Relaxed structures: Al0.6875Ga0.3125As/Al0.625Ga0.375As0.6875P0.3125 on AlAs0.6875P0.3125(001)

Each layer is strained to the substrate's lattice, and an alloy is one quasirandom cell.

Bulk Al0.6875Ga0.3125As, strained in its (001) plane (11 Al, 16 As and 5 Ga atoms), relaxed in r2SCAN+rVV10:
32
Lattice="7.9224 0 0 0 7.9224 0 0 0 11.4319" pbc="T T T"
Ga 3.963 0 0.71
Al 7.921 0.001 0.708
Al 3.963 3.96 0.716
Al 7.921 3.961 0.711
As 1.979 0 2.142
As 5.943 -0.001 2.144
As 1.98 3.961 2.141
As 5.943 3.962 2.143
Al 1.982 1.982 3.572
Al 5.941 1.983 3.572
Al 1.982 5.94 3.572
Al 5.941 5.94 3.572
As 0 1.979 5.003
As 3.961 1.978 5.004
As 3.962 5.945 5.003
As 7.921 5.944 5.001
Al 0.001 3.963 6.43
Ga 3.961 3.963 6.434
Al 0.001 7.921 6.434
Al 3.96 7.921 6.437
As 1.98 0.002 7.859
As 5.942 0 7.859
As 1.979 3.959 7.861
As 5.944 3.962 7.861
Al 1.981 1.978 9.288
Ga 5.94 1.979 9.29
Ga 1.982 5.943 9.287
Ga 5.94 5.944 9.288
As 0.002 1.982 10.715
As 3.959 1.983 10.717
As 0 5.941 10.716
As 3.961 5.939 10.718

Bulk Al0.625Ga0.375As0.6875P0.3125, strained in its (001) plane (10 Al, 11 As, 6 Ga and 5 P atoms), relaxed in r2SCAN+rVV10:
32
Lattice="7.9224 0 0 0 7.9224 0 0 0 11.1744" pbc="T T T"
Ga 3.961 4.014 0.644
Ga 0.008 0 0.69
Ga 0 3.961 0.676
Al 3.955 7.875 0.653
As 1.983 3.977 2.094
As 5.939 3.977 2.094
As 1.988 7.907 2.096
As 5.937 7.907 2.095
Al 1.986 1.976 3.494
Al 5.938 1.982 3.502
Al 1.936 5.948 3.539
Al 5.988 5.942 3.548
As 0.007 1.972 4.927
As 3.955 1.972 4.928
P 0.008 5.952 4.926
As 3.956 5.952 4.917
Ga 0.042 4.012 6.298
Al 3.917 3.969 6.321
Al 0.003 7.872 6.338
Al 3.959 7.915 6.362
P 1.978 3.977 7.684
As 5.943 3.972 7.683
P 1.98 7.907 7.684
P 5.943 7.905 7.683
Al 5.947 1.935 9.036
Al 1.976 1.98 8.998
Ga 2.018 5.941 9.044
Ga 5.901 5.979 9.079
As 0.009 1.973 10.438
As 3.952 1.976 10.439
As 0.006 5.948 10.443
P 3.952 5.95 10.436

A superlattice of the two layers (33 Al, 42 As, 15 Ga and 6 P atoms), relaxed in r2SCAN:
96
Lattice="7.9224 0 0 0 7.9224 0 0 0 33.91" pbc="T T T"
Al 7.921 3.996 0.714
Al -0.001 7.886 0.708
Al 3.963 3.963 0.763
Ga 3.962 7.918 0.756
As 1.968 3.967 2.161
As 5.955 3.967 2.164
As 1.965 7.916 2.163
As 5.957 7.916 2.163
Al 1.972 1.982 3.582
Al 5.951 1.981 3.583
Al 1.979 5.94 3.593
Al 5.944 5.94 3.593
As 0.001 1.979 5.02
As 3.961 1.976 5.001
As 3.962 5.945 5.014
As 7.921 5.944 5.02
Al 3.961 0.001 6.441
Al 0.002 3.962 6.44
Ga 3.962 3.959 6.438
Al 0.001 7.921 6.446
As 1.983 0.002 7.864
As 5.94 0.001 7.864
As 1.981 3.957 7.865
As 5.943 3.96 7.865
Al 1.982 1.977 9.29
Ga 5.94 1.979 9.293
Ga 1.983 5.942 9.289
Ga 5.94 5.943 9.291
As 0.004 1.982 10.714
As 3.958 1.984 10.717
As 0 5.941 10.717
As 3.961 5.937 10.717
Ga 3.963 0 12.136
Al 7.921 0.003 12.137
Al 0 3.959 12.139
Al 3.963 3.959 12.145
As 1.979 0.003 13.568
As 5.943 0.002 13.569
As 1.981 3.959 13.566
As 5.943 3.961 13.566
Al 1.99 1.983 14.999
Al 5.933 1.984 14.996
Al 1.982 5.94 14.989
Al 5.941 5.94 14.988
As 3.963 1.981 16.436
As 7.921 1.981 16.406
As 3.963 5.946 16.412
As 7.921 5.942 16.407
Ga 7.919 0.002 17.832
Ga 0 3.96 17.835
Ga 3.962 3.977 17.854
Al 3.966 7.913 17.851
As 1.97 3.97 19.274
As 5.953 3.97 19.277
As 1.973 7.915 19.257
As 5.951 7.915 19.276
Al 1.973 1.972 20.67
Al 5.949 1.982 20.685
Al 5.991 5.942 20.717
Al 1.932 5.953 20.701
As 0.008 1.972 22.111
As 3.953 1.971 22.09
P 0.009 5.954 22.094
As 3.954 5.954 22.077
Ga 0.042 4.016 23.47
Al 3.916 3.971 23.48
Al 0.003 7.87 23.507
Al 3.959 7.916 23.522
P 1.982 3.977 24.846
As 5.939 3.974 24.846
P 1.981 7.907 24.845
P 5.941 7.906 24.843
Al 5.945 1.935 26.194
Al 1.977 1.98 26.155
Ga 2.02 5.942 26.2
Ga 5.899 5.981 26.238
As 0.01 1.972 27.592
As 3.95 1.974 27.594
As 0.008 5.949 27.597
P 3.95 5.952 27.592
Ga 0.012 0 29.018
Ga 0 3.961 29.002
Ga 3.96 4.015 28.966
Al 3.95 7.874 28.981
As 1.986 3.979 30.416
As 5.935 3.978 30.414
As 1.99 7.903 30.434
As 5.934 7.903 30.412
Al 1.989 1.982 31.816
Al 5.933 1.977 31.808
Al 1.935 5.939 31.872
Al 5.987 5.943 31.864
As 3.963 1.985 33.246
As 7.92 1.983 33.226
As 3.963 5.936 33.244
P 7.92 5.939 33.248
